Relaxed crystal structures

Cs2Co2O5 (C2/m), relaxed in r2SCAN+U:
{"group": "C2/m", "cell": {"a": 11.801, "b": 6.608, "c": 5.481, "beta": 100.58}, "sites": [["Cs", "4i", 0.3017, 0, 0.8111], ["Co", "4i", 0.0561, 0, 0.2211], ["O", "4i", 0.2032, 0, 0.2773], ["O", "2c", 0, 0, 0.5], ["O", "4g", 0, 0.2029, 0]]}
